Relaxed structures: Cmcm NiB(010) on Im-3m W(100)

9 cells of NiB(010) on 8 of W(100), with [001] along [01-1]; the film is strained by +2.4% and +0.7% in the plane and −1.0% along its normal. The learned potential PET-MAD placed the film on the substrate, for up to three pairs of terminations. DFT then relaxed up to 6 Å on each side of the interface, with the rest of the substrate held and the rest of the film rigid, and the same atoms of each slab alone.

The interface (54 B, 54 Ni and 64 W atoms), relaxed in r2SCAN+rVV10:
172
Lattice="6.3177 6.3177 0 -6.3177 6.3177 0 0 0 35.84" pbc="T T F"
W -1.573 1.579 6.955
W -4.732 4.738 6.955
W -1.573 4.738 6.955
W 1.586 4.738 6.955
W -4.732 7.897 6.955
W -1.573 7.897 6.955
W 1.586 7.897 6.955
W -1.573 11.055 6.955
W -3.156 3.159 8.35
W 0.002 3.159 8.35
W -6.315 6.318 8.35
W -3.156 6.318 8.35
W 0.002 6.318 8.35
W 3.161 6.318 8.35
W -3.156 9.477 8.35
W 0.002 9.477 8.35
W -1.579 1.579 10
W 1.58 1.579 10
W -4.738 4.738 10
W -1.579 4.738 10
W 1.58 4.738 10
W 4.739 4.738 10
W -1.579 7.897 10
W 1.58 7.897 10
W 0 0 11.544
W -3.159 3.159 11.544
W 0 3.159 11.544
W 3.159 3.159 11.544
W -3.159 6.318 11.544
W 0 6.318 11.544
W 3.159 6.318 11.544
W 0 9.476 11.544
W -1.579 1.58 13.146
W 1.573 1.578 13.144
W -4.737 4.739 13.145
W -1.58 4.732 13.144
W 1.58 4.739 13.142
W 4.74 4.746 13.144
W -1.579 7.898 13.103
W 1.587 7.899 13.144
W -3.164 3.166 14.718
W 0.007 3.166 14.715
W 3.145 3.175 14.695
W -6.31 6.312 14.718
W -3.173 6.303 14.699
W 0.016 6.304 14.696
W 3.153 6.312 14.716
W 0.017 9.493 14.698
W -1.577 7.899 16.124
W -1.578 1.581 16.281
W 1.572 1.581 16.313
W -1.577 4.731 16.313
W 4.74 4.75 16.312
W 1.591 7.898 16.312
W -4.737 4.739 16.363
W 1.581 4.739 16.352
W -2.958 6.518 17.842
W -0.175 6.498 17.811
W -2.978 9.302 17.811
W -0.191 9.285 17.837
W -0.012 0.02 17.887
W -3.139 3.146 17.886
W 0.011 3.17 17.887
W 3.15 6.308 17.891
B -1.579 1.579 18.631
Ni -1.569 7.908 19.697
Ni 2.522 3.82 19.841
Ni 0.66 5.682 19.843
Ni 0.54 1.587 19.871
Ni -1.572 3.701 19.87
Ni -3.81 5.667 19.877
Ni 4.747 5.813 19.877
Ni 2.652 7.906 19.877
Ni 0.67 10.147 19.868
B 0.502 7.916 20.049
B -1.562 9.98 20.049
B -1.576 5.839 20.053
B -3.638 7.902 20.053
B -3.591 3.612 20.284
B 0.49 3.649 20.263
B 2.688 5.848 20.271
B -5.865 5.886 20.285
B -0.506 6.848 21.166
B -2.63 8.971 21.166
B -0.527 2.633 21.333
B -2.594 4.765 21.281
B -4.712 6.883 21.281
B 3.708 6.868 21.34
B 1.575 8.933 21.278
B -0.544 11.052 21.277
B 1.59 4.749 21.364
Ni -2.606 6.871 21.799
Ni -0.53 8.947 21.798
Ni -0.563 0.589 21.898
Ni -2.57 2.596 21.898
Ni 1.611 2.625 21.865
Ni -4.729 4.748 21.901
Ni 3.717 4.73 21.867
Ni -0.534 4.77 21.866
Ni 1.571 6.876 21.867
Ni 1.591 4.75 23.347
Ni -2.617 4.764 23.333
Ni -4.713 6.86 23.333
Ni -0.531 6.872 23.31
Ni -2.605 8.946 23.309
Ni 1.577 8.957 23.333
Ni -0.52 11.054 23.333
Ni -0.499 2.66 23.354
Ni 3.682 6.841 23.356
B -0.518 0.542 23.911
B -2.618 2.642 23.911
B 1.605 2.64 23.908
B 3.701 4.737 23.908
B -4.728 4.75 23.912
B -0.52 4.765 23.908
B -2.617 6.861 23.889
B 1.576 6.861 23.908
B -0.52 8.958 23.888
B 0.538 1.591 24.896
B -1.568 3.697 24.896
B 2.644 3.697 24.896
B -3.674 5.803 24.896
B 0.538 5.803 24.896
B 4.75 5.803 24.896
B -1.568 7.909 24.896
B 2.644 7.909 24.896
B 0.538 10.015 24.896
Ni -1.57 1.592 25.453
Ni -3.676 3.698 25.453
Ni 0.536 3.698 25.453
Ni -5.782 5.804 25.453
Ni -1.57 5.804 25.453
Ni 2.642 5.804 25.453
Ni -3.676 7.91 25.453
Ni 0.536 7.91 25.453
Ni -1.57 10.016 25.453
Ni 0.536 1.591 26.927
Ni -1.57 3.697 26.927
Ni 2.642 3.697 26.927
Ni -3.676 5.803 26.927
Ni 0.536 5.803 26.927
Ni 4.748 5.803 26.927
Ni -1.57 7.909 26.927
Ni 2.642 7.909 26.927
Ni 0.536 10.015 26.927
B -1.567 1.591 27.532
B -3.673 3.697 27.532
B 0.539 3.697 27.532
B -5.779 5.803 27.532
B -1.567 5.803 27.532
B 2.645 5.803 27.532
B -3.673 7.909 27.532
B 0.539 7.909 27.532
B -1.567 10.015 27.532
B -0.515 2.645 28.538
B -2.621 4.75 28.538
B 1.591 4.75 28.538
B -4.727 6.856 28.538
B -0.515 6.856 28.538
B 3.697 6.856 28.538
B -2.621 8.962 28.538
B 1.591 8.962 28.538
B -0.515 11.068 28.538
Ni -0.514 0.538 28.935
Ni -2.62 2.644 28.935
Ni 1.591 2.644 28.935
Ni -4.726 4.749 28.935
Ni -0.514 4.749 28.935
Ni 3.697 4.75 28.935
Ni -2.62 6.855 28.935
Ni 1.591 6.855 28.935
Ni -0.514 8.961 28.935

The strained slab of Cmcm NiB(010) alone (54 B and 54 Ni atoms), relaxed in r2SCAN+rVV10:
108
Lattice="6.3177 6.3177 0 -6.3177 6.3177 0 0 0 22.4" pbc="T T F"
Ni 0.547 1.597 6.657
Ni -1.56 3.705 6.657
Ni 2.652 3.704 6.657
Ni -3.666 5.81 6.657
Ni 0.546 5.81 6.657
Ni 4.758 5.809 6.657
Ni -1.56 7.915 6.657
Ni 2.651 7.916 6.657
Ni 0.546 10.021 6.657
B -1.56 1.597 7.03
B -3.666 3.703 7.029
B 0.546 3.703 7.029
B -5.771 5.809 7.029
B -1.56 5.809 7.029
B 2.652 5.809 7.029
B -3.665 7.915 7.029
B 0.546 7.915 7.029
B -1.56 10.021 7.029
B -0.507 2.651 8.036
B -2.613 4.757 8.037
B 1.599 4.757 8.037
B -4.718 6.862 8.037
B -0.507 6.862 8.037
B 3.705 6.862 8.036
B -2.613 8.968 8.036
B 1.599 8.968 8.037
B -0.507 11.074 8.037
Ni -0.506 0.544 8.665
Ni -2.612 2.65 8.665
Ni 1.599 2.65 8.665
Ni -4.718 4.756 8.665
Ni -0.506 4.756 8.665
Ni 3.705 4.756 8.665
Ni -2.612 6.862 8.665
Ni 1.6 6.862 8.665
Ni -0.506 8.968 8.665
Ni -0.506 2.65 10.125
Ni -2.612 4.756 10.125
Ni 1.599 4.756 10.125
Ni -4.718 6.862 10.125
Ni -0.506 6.862 10.125
Ni 3.705 6.862 10.125
Ni -2.612 8.968 10.125
Ni 1.6 8.968 10.125
Ni -0.507 11.074 10.125
B -0.507 0.545 10.696
B -2.613 2.651 10.696
B 1.599 2.651 10.696
B -4.719 4.757 10.696
B -0.507 4.757 10.696
B 3.705 4.757 10.696
B -2.613 6.863 10.696
B 1.599 6.862 10.696
B -0.507 8.968 10.696
B 0.547 1.597 11.693
B -1.559 3.703 11.693
B 2.652 3.703 11.693
B -3.665 5.809 11.693
B 0.547 5.809 11.693
B 4.758 5.809 11.693
B -1.559 7.915 11.693
B 2.652 7.915 11.693
B 0.547 10.021 11.693
Ni -1.561 1.598 12.25
Ni -3.667 3.704 12.25
Ni 0.544 3.704 12.25
Ni -5.773 5.81 12.25
Ni -1.561 5.81 12.25
Ni 2.65 5.81 12.25
Ni -3.667 7.916 12.25
Ni 0.544 7.916 12.25
Ni -1.561 10.021 12.25
Ni 0.544 1.597 13.723
Ni -1.561 3.703 13.723
Ni 2.65 3.703 13.723
Ni -3.667 5.809 13.723
Ni 0.544 5.809 13.723
Ni 4.756 5.809 13.723
Ni -1.561 7.915 13.723
Ni 2.65 7.915 13.723
Ni 0.544 10.02 13.723
B -1.559 1.597 14.329
B -3.664 3.703 14.329
B 0.547 3.703 14.329
B -5.77 5.809 14.329
B -1.559 5.809 14.329
B 2.653 5.809 14.329
B -3.664 7.915 14.329
B 0.547 7.915 14.329
B -1.559 10.021 14.329
B -0.506 2.65 15.335
B -2.612 4.756 15.335
B 1.6 4.756 15.335
B -4.718 6.862 15.335
B -0.506 6.862 15.335
B 3.705 6.862 15.335
B -2.612 8.968 15.335
B 1.6 8.968 15.335
B -0.506 11.074 15.335
Ni -0.506 0.544 15.731
Ni -2.612 2.649 15.731
Ni 1.6 2.65 15.731
Ni -4.718 4.755 15.731
Ni -0.506 4.755 15.731
Ni 3.706 4.755 15.731
Ni -2.612 6.861 15.731
Ni 1.6 6.861 15.731
Ni -0.506 8.967 15.731
